Relaxed structures from a DFT study of an adlayer of Cp on Co/Si-terminated CoSi2(110)

They can include metastable forms and reference structures, such as a clean host or a free molecule. Learned potentials proposed many of the starting structures, and made any amorphous part.

A slab (C15Co30H15Si60), relaxed in rev-vdW-DF2 with the first 54 atoms held:
120
Lattice="11.3475 0 0 -3.7825 10.6985 0 0 0 25" pbc="T T F"
Co 0 0 6
Si 6.935 0.446 6
Si 9.456 1.337 6
Co 5.043 1.783 6
Si 0.63 2.229 6
Si 3.152 3.12 6
Co -1.261 3.566 6
Si 5.674 4.012 6
Si 8.195 4.904 6
Co 3.783 5.349 6
Si -0.63 5.795 6
Si 1.891 6.687 6
Co -2.522 7.132 6
Si 4.413 7.578 6
Si 6.935 8.47 6
Co 2.522 8.915 6
Si -1.891 9.361 6
Si 0.63 10.253 6
Si 1.261 0.446 7.891
Co 8.195 0.892 7.891
Si 3.783 1.337 7.891
Si 6.304 2.229 7.891
Co 1.891 2.675 7.891
Si 8.826 3.12 7.891
Si 0 4.012 7.891
Co 6.935 4.458 7.891
Si 2.522 4.904 7.891
Si 5.043 5.795 7.891
Co 0.63 6.241 7.891
Si 7.565 6.687 7.891
Si -1.261 7.578 7.891
Co 5.674 8.024 7.891
Si 1.261 8.47 7.891
Si 3.782 9.361 7.891
Co -0.63 9.807 7.891
Si 6.304 10.253 7.891
Co 0 0 9.783
Si 6.935 0.446 9.783
Si 9.456 1.337 9.783
Co 5.043 1.783 9.783
Si 0.63 2.229 9.783
Si 3.152 3.12 9.783
Co -1.261 3.566 9.783
Si 5.674 4.012 9.783
Si 8.195 4.904 9.783
Co 3.783 5.349 9.783
Si -0.63 5.795 9.783
Si 1.891 6.687 9.783
Co -2.522 7.132 9.783
Si 4.413 7.578 9.783
Si 6.935 8.47 9.783
Co 2.522 8.915 9.783
Si -1.891 9.361 9.783
Si 0.63 10.253 9.783
Co 8.155 0.897 11.632
Si 3.788 1.305 11.649
Si 8.806 3.151 11.613
Si 0.016 3.999 11.626
Si 2.486 4.909 11.628
Si 3.848 9.371 11.582
Si 6.27 10.252 11.63
Si 1.197 0.418 11.704
Si 6.247 2.258 11.669
Co 1.869 2.631 11.703
Co 6.92 4.478 11.718
Si 5.001 5.755 11.667
Co 0.667 6.306 11.716
Si 7.637 6.669 11.683
Si -1.264 7.595 11.663
Co 5.704 7.986 11.743
Si 1.346 8.538 11.741
Co -0.629 9.806 11.801
Si 3.219 3.153 13.323
Si -0.67 5.689 13.365
Si 4.367 7.386 13.439
Si 6.897 0.689 13.504
Si 9.337 1.452 13.477
Si 0.467 2.127 13.47
Co 10.072 3.556 13.475
Si 5.67 4.062 13.508
Si 8.266 4.928 13.509
Co 4.99 1.829 13.64
Co 3.659 5.332 13.627
Si 1.858 6.952 13.612
Si 7.016 8.252 13.595
Si -2.064 9.486 13.572
Si 0.873 10.187 13.576
Co -2.365 7.131 13.676
Co 3.089 9.157 13.681
Co 7.265 10.602 13.661
C -0.717 6.888 15.13
C 0.658 7.599 15.079
C 0.33 9.146 15.134
C 9.373 0.093 15.152
C 4.474 8.613 15.192
C 4.225 10.094 15.154
C 3.715 2.526 15.286
C 3.161 3.981 15.267
C 5.995 8.394 15.285
C -1.203 9.268 15.297
C -1.77 7.87 15.44
C 6.632 9.765 15.373
C 5.543 4.061 15.491
C 4.273 4.881 15.534
C 5.138 2.607 15.556
H 3.07 1.744 15.689
H 2.152 4.143 15.651
H -0.758 5.991 15.769
H 9.435 0.94 15.852
H 3.902 8.058 15.95
H 1.187 7.324 16.01
H 0.843 9.587 16.008
H 3.582 10.473 15.963
H 6.401 4.391 16.084
H 6.279 7.661 16.05
H 7.419 9.92 16.12
H -1.513 9.984 16.073
H 5.653 1.905 16.215
H 4.179 5.734 16.212
H -2.497 7.658 16.233

A slab (C15Co30H15Si60), relaxed in rev-vdW-DF2 with the first 54 atoms held:
120
Lattice="11.3475 0 0 -3.7825 10.6985 0 0 0 25" pbc="T T F"
Co 0 0 6
Si 6.935 0.446 6
Si 9.456 1.337 6
Co 5.043 1.783 6
Si 0.63 2.229 6
Si 3.152 3.12 6
Co -1.261 3.566 6
Si 5.674 4.012 6
Si 8.195 4.904 6
Co 3.783 5.349 6
Si -0.63 5.795 6
Si 1.891 6.687 6
Co -2.522 7.132 6
Si 4.413 7.578 6
Si 6.935 8.47 6
Co 2.522 8.915 6
Si -1.891 9.361 6
Si 0.63 10.253 6
Si 1.261 0.446 7.891
Co 8.195 0.892 7.891
Si 3.783 1.337 7.891
Si 6.304 2.229 7.891
Co 1.891 2.675 7.891
Si 8.826 3.12 7.891
Si 0 4.012 7.891
Co 6.935 4.458 7.891
Si 2.522 4.904 7.891
Si 5.043 5.795 7.891
Co 0.63 6.241 7.891
Si 7.565 6.687 7.891
Si -1.261 7.578 7.891
Co 5.674 8.024 7.891
Si 1.261 8.47 7.891
Si 3.782 9.361 7.891
Co -0.63 9.807 7.891
Si 6.304 10.253 7.891
Co 0 0 9.783
Si 6.935 0.446 9.783
Si 9.456 1.337 9.783
Co 5.043 1.783 9.783
Si 0.63 2.229 9.783
Si 3.152 3.12 9.783
Co -1.261 3.566 9.783
Si 5.674 4.012 9.783
Si 8.195 4.904 9.783
Co 3.783 5.349 9.783
Si -0.63 5.795 9.783
Si 1.891 6.687 9.783
Co -2.522 7.132 9.783
Si 4.413 7.578 9.783
Si 6.935 8.47 9.783
Co 2.522 8.915 9.783
Si -1.891 9.361 9.783
Si 0.63 10.253 9.783
Si 1.258 0.457 11.629
Si 3.779 1.297 11.64
Si 8.807 3.106 11.614
Si 0.01 4.02 11.641
Si 2.505 4.927 11.646
Si 3.848 9.362 11.582
Co 8.129 0.885 11.691
Si 6.241 2.254 11.677
Co 1.893 2.677 11.674
Co 6.957 4.473 11.733
Si 5.032 5.742 11.658
Co 0.666 6.294 11.738
Si 7.625 6.693 11.708
Si -1.258 7.569 11.671
Co 5.681 7.988 11.713
Co -0.592 9.782 11.744
Si 6.288 10.26 11.668
Si 1.369 8.507 11.753
Si 3.229 3.135 13.325
Si 6.766 0.543 13.427
Si 0.48 2.158 13.424
Co 10.031 3.523 13.437
Si 4.415 7.379 13.441
Si -2.053 9.395 13.38
Si 9.368 1.366 13.542
Si 5.707 3.99 13.512
Si 8.299 4.983 13.543
Si -0.624 5.662 13.5
Co 7.493 10.663 13.536
Co 3.754 5.292 13.617
Si 1.975 6.859 13.556
Si 6.928 8.399 13.576
Co 2.999 9.061 13.649
Si 0.726 10.047 13.637
Co 4.945 1.731 13.654
Co -2.418 7.221 13.661
C 0.94 7.362 15.136
C 0.205 8.766 15.094
C 8.95 0.357 15.184
C -1.308 8.428 15.165
C 4.363 8.727 15.186
C 5.892 8.688 15.241
C 6.392 10.132 15.195
C 3.917 10.166 15.163
C 3.704 2.496 15.282
C 3.213 3.975 15.276
C -0.171 6.296 15.278
C 5.599 3.943 15.488
C 4.366 4.818 15.534
C -1.483 7.009 15.461
C 5.132 2.507 15.554
H 3.023 1.74 15.68
H 2.217 4.177 15.675
H -1.907 9.096 15.801
H 3.874 8.102 15.947
H 3.174 10.417 15.935
H 8.927 1.051 16.041
H 0.047 5.501 16.005
H 1.616 7.337 16.009
H 0.445 9.304 16.031
H 7.142 10.357 15.972
H 6.471 4.234 16.082
H 6.259 8.075 16.078
H 5.601 1.792 16.234
H 4.317 5.689 16.193
H -2.2 6.68 16.218

A slab (C15Co30H15Si60), relaxed in rev-vdW-DF2 with the first 54 atoms held:
120
Lattice="11.3475 0 0 -3.7825 10.6985 0 0 0 25" pbc="T T F"
Co 0 0 6
Si 6.935 0.446 6
Si 9.456 1.337 6
Co 5.043 1.783 6
Si 0.63 2.229 6
Si 3.152 3.12 6
Co -1.261 3.566 6
Si 5.674 4.012 6
Si 8.195 4.904 6
Co 3.783 5.349 6
Si -0.63 5.795 6
Si 1.891 6.687 6
Co -2.522 7.132 6
Si 4.413 7.578 6
Si 6.935 8.47 6
Co 2.522 8.915 6
Si -1.891 9.361 6
Si 0.63 10.253 6
Si 1.261 0.446 7.891
Co 8.195 0.892 7.891
Si 3.783 1.337 7.891
Si 6.304 2.229 7.891
Co 1.891 2.675 7.891
Si 8.826 3.12 7.891
Si 0 4.012 7.891
Co 6.935 4.458 7.891
Si 2.522 4.904 7.891
Si 5.043 5.795 7.891
Co 0.63 6.241 7.891
Si 7.565 6.687 7.891
Si -1.261 7.578 7.891
Co 5.674 8.024 7.891
Si 1.261 8.47 7.891
Si 3.782 9.361 7.891
Co -0.63 9.807 7.891
Si 6.304 10.253 7.891
Co 0 0 9.783
Si 6.935 0.446 9.783
Si 9.456 1.337 9.783
Co 5.043 1.783 9.783
Si 0.63 2.229 9.783
Si 3.152 3.12 9.783
Co -1.261 3.566 9.783
Si 5.674 4.012 9.783
Si 8.195 4.904 9.783
Co 3.783 5.349 9.783
Si -0.63 5.795 9.783
Si 1.891 6.687 9.783
Co -2.522 7.132 9.783
Si 4.413 7.578 9.783
Si 6.935 8.47 9.783
Co 2.522 8.915 9.783
Si -1.891 9.361 9.783
Si 0.63 10.253 9.783
Si 3.766 1.341 11.616
Si 6.32 2.216 11.641
Si 8.838 3.1 11.612
Si 2.507 4.915 11.641
Si 5.052 5.785 11.644
Si 7.483 6.678 11.587
Si 6.318 10.25 11.614
Si 1.252 0.432 11.709
Co 8.215 0.873 11.708
Co 1.902 2.683 11.673
Si -0.016 4.018 11.712
Co 6.954 4.452 11.675
Si -1.381 7.534 11.748
Co 5.618 8.039 11.739
Si 1.259 8.454 11.679
Si 3.71 9.37 11.719
Co -0.675 9.753 11.712
Co 0.575 6.257 11.755
Si 9.591 1.357 13.343
Si 3.305 3.194 13.424
Si 8.274 4.777 13.423
Si 6.943 8.625 13.432
Si 0.675 10.356 13.36
Si 6.885 0.452 13.525
Co 5.057 1.79 13.473
Si 0.715 2.259 13.471
Co 3.896 5.378 13.501
Si -0.816 5.845 13.546
Si 2.003 6.602 13.525
Co 10.067 3.521 13.637
Si 5.747 3.961 13.569
Si 4.325 7.681 13.615
Si -1.889 9.178 13.599
Co 0.014 0.014 13.655
Co 8.346 6.963 13.652
Co 2.383 8.943 13.696
C -0.359 6.921 15.112
C -0.688 8.478 15.065
C 0.692 9.184 15.132
C 6.251 4.964 15.219
C 5.001 5.839 15.156
C 7.454 5.908 15.185
C 5.418 7.307 15.235
C 6.955 7.327 15.179
C 9.672 2.221 15.334
C 1.173 6.806 15.274
C 10.219 0.772 15.354
C 1.74 8.194 15.445
C 0.304 0.846 15.546
C 0.701 2.297 15.453
C -0.556 3.123 15.533
H 8.68 2.393 15.755
H 0.728 10.073 15.781
H 5.808 10.695 15.793
H 4.207 5.561 15.872
H 8.218 5.685 15.943
H 7.417 7.983 15.931
H 1.595 2.634 15.985
H 1.493 6.063 16.019
H -0.873 6.485 15.988
H -1.214 8.735 16.004
H 6.294 4.286 16.087
H 5.051 7.853 16.119
H 0.861 0.146 16.171
H -0.613 4.008 16.171
H 2.464 8.394 16.244

A slab (C20Co30H20Si60), relaxed in rev-vdW-DF2 with the first 54 atoms held:
130
Lattice="11.3475 0 0 -3.7825 10.6985 0 0 0 25" pbc="T T F"
Co 0 0 6
Si 6.935 0.446 6
Si 9.456 1.337 6
Co 5.043 1.783 6
Si 0.63 2.229 6
Si 3.152 3.12 6
Co -1.261 3.566 6
Si 5.674 4.012 6
Si 8.195 4.904 6
Co 3.783 5.349 6
Si -0.63 5.795 6
Si 1.891 6.687 6
Co -2.522 7.132 6
Si 4.413 7.578 6
Si 6.935 8.47 6
Co 2.522 8.915 6
Si -1.891 9.361 6
Si 0.63 10.253 6
Si 1.261 0.446 7.891
Co 8.195 0.892 7.891
Si 3.783 1.337 7.891
Si 6.304 2.229 7.891
Co 1.891 2.675 7.891
Si 8.826 3.12 7.891
Si 0 4.012 7.891
Co 6.935 4.458 7.891
Si 2.522 4.904 7.891
Si 5.043 5.795 7.891
Co 0.63 6.241 7.891
Si 7.565 6.687 7.891
Si -1.261 7.578 7.891
Co 5.674 8.024 7.891
Si 1.261 8.47 7.891
Si 3.782 9.361 7.891
Co -0.63 9.807 7.891
Si 6.304 10.253 7.891
Co 0 0 9.783
Si 6.935 0.446 9.783
Si 9.456 1.337 9.783
Co 5.043 1.783 9.783
Si 0.63 2.229 9.783
Si 3.152 3.12 9.783
Co -1.261 3.566 9.783
Si 5.674 4.012 9.783
Si 8.195 4.904 9.783
Co 3.783 5.349 9.783
Si -0.63 5.795 9.783
Si 1.891 6.687 9.783
Co -2.522 7.132 9.783
Si 4.413 7.578 9.783
Si 6.935 8.47 9.783
Co 2.522 8.915 9.783
Si -1.891 9.361 9.783
Si 0.63 10.253 9.783
Si 8.855 3.096 11.636
Si 5.087 5.802 11.608
Si 7.518 6.658 11.576
Si 3.803 9.371 11.595
Si 1.279 0.445 11.663
Co 8.179 0.898 11.652
Si 3.805 1.333 11.71
Si 6.266 2.215 11.692
Si 0.014 4.036 11.651
Co 6.952 4.429 11.686
Si 2.528 4.95 11.679
Co 0.59 6.271 11.728
Si -1.36 7.555 11.733
Co 5.703 8.038 11.694
Si 1.296 8.477 11.706
Co -0.654 9.775 11.74
Si 6.327 10.289 11.656
Co 1.95 2.705 11.798
Si 6.875 0.399 13.437
Si 9.406 1.316 13.413
Si 0.513 2.201 13.373
Si 8.329 4.819 13.368
Si 3.331 3.347 13.545
Co 3.941 5.552 13.482
Si -0.768 5.843 13.521
Si 1.988 6.698 13.493
Si 6.926 8.648 13.468
Co 2.626 8.915 13.533
Si 0.717 10.235 13.469
Co -1.25 3.539 13.601
Si 5.756 3.983 13.577
Co 8.434 7.011 13.594
Si 4.52 7.763 13.619
Si -1.934 9.197 13.579
Co 0.018 0.044 13.655
Co 5.065 1.778 13.662
H 2.957 0.838 15.011
C 6.24 5.138 15.119
C 7.557 5.903 15.106
C 5.113 6.176 15.086
C -0.407 6.921 15.102
C -0.879 8.439 15.096
C 3.616 1.687 15.205
C 1.131 6.934 15.219
C 7.239 7.363 15.199
C 0.404 9.287 15.158
C 5.734 7.558 15.255
C 1.615 8.373 15.261
C 9.236 1.262 15.37
C 0.273 1.36 15.404
C -0.29 2.804 15.382
C 10.499 0.453 15.516
C 9.62 2.715 15.473
C 3.002 3.021 15.526
H 1.934 3.097 15.696
H 8.292 5.556 15.849
H 4.298 5.998 15.808
H 8.321 0.918 15.86
H 1.197 1.17 15.947
C 4.88 1.639 15.88
H 0.25 3.598 15.901
H 7.802 7.958 15.93
H 6.188 4.529 16.029
H 1.524 6.276 16.01
H -0.857 6.416 15.976
H -1.476 8.611 16.01
H 0.359 9.996 15.996
H 5.463 0.742 16.069
H 9.018 3.416 16.053
H 5.385 8.177 16.091
H 2.324 8.608 16.069
H 6.747 10.266 16.154
C 3.858 3.59 16.561
C 4.95 2.79 16.75
H 3.646 4.521 17.085
H 5.762 2.97 17.456

A slab (C20Co30H20Si60), relaxed in rev-vdW-DF2 with the first 54 atoms held:
130
Lattice="11.3475 0 0 -3.7825 10.6985 0 0 0 25" pbc="T T F"
Co 0 0 6
Si 6.935 0.446 6
Si 9.456 1.337 6
Co 5.043 1.783 6
Si 0.63 2.229 6
Si 3.152 3.12 6
Co -1.261 3.566 6
Si 5.674 4.012 6
Si 8.195 4.904 6
Co 3.783 5.349 6
Si -0.63 5.795 6
Si 1.891 6.687 6
Co -2.522 7.132 6
Si 4.413 7.578 6
Si 6.935 8.47 6
Co 2.522 8.915 6
Si -1.891 9.361 6
Si 0.63 10.253 6
Si 1.261 0.446 7.891
Co 8.195 0.892 7.891
Si 3.783 1.337 7.891
Si 6.304 2.229 7.891
Co 1.891 2.675 7.891
Si 8.826 3.12 7.891
Si 0 4.012 7.891
Co 6.935 4.458 7.891
Si 2.522 4.904 7.891
Si 5.043 5.795 7.891
Co 0.63 6.241 7.891
Si 7.565 6.687 7.891
Si -1.261 7.578 7.891
Co 5.674 8.024 7.891
Si 1.261 8.47 7.891
Si 3.782 9.361 7.891
Co -0.63 9.807 7.891
Si 6.304 10.253 7.891
Co 0 0 9.783
Si 6.935 0.446 9.783
Si 9.456 1.337 9.783
Co 5.043 1.783 9.783
Si 0.63 2.229 9.783
Si 3.152 3.12 9.783
Co -1.261 3.566 9.783
Si 5.674 4.012 9.783
Si 8.195 4.904 9.783
Co 3.783 5.349 9.783
Si -0.63 5.795 9.783
Si 1.891 6.687 9.783
Co -2.522 7.132 9.783
Si 4.413 7.578 9.783
Si 6.935 8.47 9.783
Co 2.522 8.915 9.783
Si -1.891 9.361 9.783
Si 0.63 10.253 9.783
Si 1.304 0.492 11.553
Si 2.449 4.915 11.586
Si 5.1 5.794 11.595
Si 7.509 6.659 11.578
Co 8.238 0.87 11.746
Si 3.8 1.399 11.676
Si 6.293 2.197 11.701
Co 1.913 2.704 11.716
Si 8.88 3.057 11.672
Si -0.039 4.023 11.707
Co 6.963 4.393 11.669
Co 0.564 6.269 11.721
Si 1.252 8.462 11.658
Si 3.758 9.362 11.688
Co -0.669 9.81 11.746
Si 6.353 10.256 11.655
Si -1.365 7.557 11.751
Co 5.683 8.05 11.767
Si 8.327 4.854 13.308
Co 3.765 5.353 13.291
Si 0.745 10.338 13.33
Co 0.259 0.039 13.437
Si 0.556 2.254 13.434
Si 6.894 0.425 13.467
Si 9.642 1.244 13.523
Si 3.234 3.218 13.536
Si 1.967 6.627 13.463
Si 4.276 7.566 13.514
Si 5.65 4.113 13.562
Si -0.735 5.843 13.572
Co 8.489 6.989 13.572
Si 6.937 8.701 13.608
Co 2.431 8.943 13.65
Co 5.064 1.802 13.683
Co 10.076 3.566 13.684
Si -1.838 9.111 13.673
C 5.995 5.522 15.004
H 2.994 0.728 15.142
C 7.484 5.86 15.067
C -0.261 6.924 15.139
C 5.237 6.925 15.084
C -0.575 8.472 15.082
C 0.801 9.175 15.109
H 7.881 2.984 15.217
C 3.583 1.637 15.293
C 8.927 2.681 15.308
C 1.273 6.805 15.256
C 6.331 7.999 15.309
C 7.655 7.278 15.374
C 1.856 8.191 15.418
C 9.246 1.22 15.482
C 2.849 2.914 15.526
H 8.43 0.526 15.721
H 1.764 2.893 15.657
H 8.069 5.189 15.714
H 0.84 10.041 15.778
C 4.857 1.763 15.933
C 9.986 3.431 15.908
H 5.758 4.989 15.932
H 4.54 6.896 15.94
H 1.619 6.044 15.969
H -0.762 6.491 16.024
H -1.071 8.753 16.031
H 8.411 7.608 16.095
H 6.119 8.711 16.118
H 5.551 0.955 16.155
H -1.428 4.473 16.216
H 2.575 8.396 16.219
C 10.45 1.203 16.329
C 3.677 3.674 16.45
C -0.488 2.482 16.577
H 10.954 0.294 16.654
C 4.848 2.998 16.678
H 3.417 4.659 16.839
H 0.378 2.765 17.176
H 5.674 3.333 17.306

A slab (C20Co30H20Si60), relaxed in rev-vdW-DF2 with the first 54 atoms held:
130
Lattice="11.3475 0 0 -3.7825 10.6985 0 0 0 25" pbc="T T F"
Co 0 0 6
Si 6.935 0.446 6
Si 9.456 1.337 6
Co 5.043 1.783 6
Si 0.63 2.229 6
Si 3.152 3.12 6
Co -1.261 3.566 6
Si 5.674 4.012 6
Si 8.195 4.904 6
Co 3.783 5.349 6
Si -0.63 5.795 6
Si 1.891 6.687 6
Co -2.522 7.132 6
Si 4.413 7.578 6
Si 6.935 8.47 6
Co 2.522 8.915 6
Si -1.891 9.361 6
Si 0.63 10.253 6
Si 1.261 0.446 7.891
Co 8.195 0.892 7.891
Si 3.783 1.337 7.891
Si 6.304 2.229 7.891
Co 1.891 2.675 7.891
Si 8.826 3.12 7.891
Si 0 4.012 7.891
Co 6.935 4.458 7.891
Si 2.522 4.904 7.891
Si 5.043 5.795 7.891
Co 0.63 6.241 7.891
Si 7.565 6.687 7.891
Si -1.261 7.578 7.891
Co 5.674 8.024 7.891
Si 1.261 8.47 7.891
Si 3.782 9.361 7.891
Co -0.63 9.807 7.891
Si 6.304 10.253 7.891
Co 0 0 9.783
Si 6.935 0.446 9.783
Si 9.456 1.337 9.783
Co 5.043 1.783 9.783
Si 0.63 2.229 9.783
Si 3.152 3.12 9.783
Co -1.261 3.566 9.783
Si 5.674 4.012 9.783
Si 8.195 4.904 9.783
Co 3.783 5.349 9.783
Si -0.63 5.795 9.783
Si 1.891 6.687 9.783
Co -2.522 7.132 9.783
Si 4.413 7.578 9.783
Si 6.935 8.47 9.783
Co 2.522 8.915 9.783
Si -1.891 9.361 9.783
Si 0.63 10.253 9.783
Si 8.85 3.084 11.638
Si 5.092 5.809 11.593
Si 7.504 6.674 11.57
Si 6.335 10.291 11.648
Si 1.276 0.436 11.658
Co 8.186 0.868 11.663
Si 3.799 1.374 11.683
Si 6.28 2.217 11.693
Si 0.003 4.033 11.66
Co 6.953 4.443 11.683
Si 2.523 4.924 11.659
Co 0.598 6.262 11.727
Si -1.358 7.547 11.739
Co 5.661 8.061 11.722
Si 1.285 8.452 11.665
Si 3.734 9.354 11.672
Co -0.645 9.782 11.718
Co 1.937 2.696 11.796
Si 0.741 10.304 13.318
Si 9.421 1.299 13.422
Si 0.514 2.199 13.377
Si 8.311 4.802 13.391
Si 6.984 8.654 13.414
Si 6.917 0.419 13.466
Co 3.989 5.469 13.454
Si -0.774 5.839 13.521
Si 2.065 6.637 13.456
Si 3.33 3.296 13.564
Co 10.083 3.525 13.612
Si 5.785 3.949 13.591
Co 8.417 6.997 13.6
Si 4.405 7.751 13.617
Si -1.839 9.169 13.61
Co 0.05 0.035 13.66
Co 5.085 1.749 13.674
Co 2.448 8.945 13.679
C -0.619 8.421 15.047
H 3.041 0.713 15.099
C 5.127 5.924 15.073
C 7.565 5.958 15.132
C -0.276 6.873 15.087
C 7.078 7.385 15.146
C 0.752 9.137 15.097
C 3.683 1.592 15.224
C 6.358 5.034 15.174
C 1.264 6.771 15.217
C 5.546 7.382 15.218
C 9.252 1.249 15.387
C 0.286 1.337 15.405
C -0.269 2.785 15.386
C 1.817 8.165 15.421
C 10.511 0.435 15.521
C 9.64 2.7 15.489
C 3.017 2.912 15.533
H 1.953 2.932 15.73
H 4.308 5.635 15.753
H 0.76 9.995 15.777
H 8.341 0.906 15.884
H 1.211 1.137 15.942
C 4.956 1.614 15.892
H 0.28 3.578 15.896
H 8.333 5.725 15.885
H 1.604 6.012 15.938
H 7.562 8.034 15.89
H -0.768 6.424 15.969
H -1.133 8.676 15.994
H 5.591 0.753 16.088
H 9.046 3.401 16.078
H 6.388 4.402 16.07
H 5.186 7.898 16.123
H 6.758 10.24 16.149
H 2.497 8.367 16.258
C 3.841 3.509 16.584
C 4.969 2.761 16.772
H 3.569 4.408 17.136
H 5.759 2.964 17.495

A slab (C20Co30H20Si60), relaxed in rev-vdW-DF2 with the first 54 atoms held:
130
Lattice="11.3475 0 0 -3.7825 10.6985 0 0 0 25" pbc="T T F"
Co 0 0 6
Si 6.935 0.446 6
Si 9.456 1.337 6
Co 5.043 1.783 6
Si 0.63 2.229 6
Si 3.152 3.12 6
Co -1.261 3.566 6
Si 5.674 4.012 6
Si 8.195 4.904 6
Co 3.783 5.349 6
Si -0.63 5.795 6
Si 1.891 6.687 6
Co -2.522 7.132 6
Si 4.413 7.578 6
Si 6.935 8.47 6
Co 2.522 8.915 6
Si -1.891 9.361 6
Si 0.63 10.253 6
Si 1.261 0.446 7.891
Co 8.195 0.892 7.891
Si 3.783 1.337 7.891
Si 6.304 2.229 7.891
Co 1.891 2.675 7.891
Si 8.826 3.12 7.891
Si 0 4.012 7.891
Co 6.935 4.458 7.891
Si 2.522 4.904 7.891
Si 5.043 5.795 7.891
Co 0.63 6.241 7.891
Si 7.565 6.687 7.891
Si -1.261 7.578 7.891
Co 5.674 8.024 7.891
Si 1.261 8.47 7.891
Si 3.782 9.361 7.891
Co -0.63 9.807 7.891
Si 6.304 10.253 7.891
Co 0 0 9.783
Si 6.935 0.446 9.783
Si 9.456 1.337 9.783
Co 5.043 1.783 9.783
Si 0.63 2.229 9.783
Si 3.152 3.12 9.783
Co -1.261 3.566 9.783
Si 5.674 4.012 9.783
Si 8.195 4.904 9.783
Co 3.783 5.349 9.783
Si -0.63 5.795 9.783
Si 1.891 6.687 9.783
Co -2.522 7.132 9.783
Si 4.413 7.578 9.783
Si 6.935 8.47 9.783
Co 2.522 8.915 9.783
Si -1.891 9.361 9.783
Si 0.63 10.253 9.783
Si 1.275 0.45 11.647
Si 8.863 3.082 11.643
Si -0.01 4.048 11.647
Si 2.457 4.92 11.594
Si 5.093 5.801 11.6
Si 7.504 6.658 11.559
Co 8.214 0.86 11.676
Si 3.806 1.382 11.686
Si 6.299 2.203 11.693
Co 6.964 4.412 11.665
Co 0.562 6.283 11.717
Si -1.381 7.573 11.742
Si 1.266 8.464 11.664
Si 3.76 9.352 11.674
Co -0.658 9.801 11.738
Si 6.379 10.272 11.708
Co 1.935 2.696 11.768
Co 5.701 8.061 11.789
Co 3.762 5.352 13.303
Si 0.76 10.328 13.323
Si 9.462 1.329 13.43
Si 0.55 2.261 13.384
Si 8.326 4.816 13.355
Si 6.938 0.409 13.479
Si -0.792 5.886 13.538
Si 1.961 6.632 13.463
Co 8.442 7.007 13.547
Si 4.286 7.556 13.517
Si 3.303 3.21 13.58
Co -1.232 3.567 13.601
Si 5.675 4.108 13.553
Si -1.889 9.152 13.647
Co 0.119 0.12 13.674
Co 5.119 1.786 13.67
Si 6.887 8.737 13.663
Co 2.452 8.934 13.659
C 6.022 5.48 14.997
C 7.502 5.854 15.058
C -0.297 6.93 15.115
C 5.225 6.854 15.083
C -0.613 8.484 15.06
C 0.769 9.182 15.088
H 3.102 0.787 15.194
C 1.237 6.81 15.247
C 3.736 1.669 15.316
C 6.285 7.95 15.333
C 9.347 1.317 15.401
C 0.38 1.455 15.382
C -0.206 2.895 15.352
C 7.63 7.275 15.367
C 1.822 8.194 15.413
C 10.624 0.536 15.533
C 9.704 2.779 15.478
C 3.105 2.985 15.644
H 8.116 5.205 15.706
H 0.339 3.705 15.84
H 0.803 10.038 15.772
H 8.449 0.961 15.914
H 1.305 1.279 15.926
C 5.056 1.687 15.887
H 2.051 3.063 15.878
H 5.809 4.942 15.925
H 4.514 6.801 15.926
H 1.58 6.053 15.967
H -0.809 6.488 15.99
H -1.102 8.762 16.014
H 5.683 0.819 16.075
H 9.109 3.466 16.085
H 8.391 7.631 16.068
H 2.519 8.398 16.235
H 6.047 8.614 16.174
H 6.907 10.366 16.189
C 4.031 3.643 16.545
C 5.166 2.885 16.678
H 3.846 4.616 17.001
H 6.045 3.142 17.272
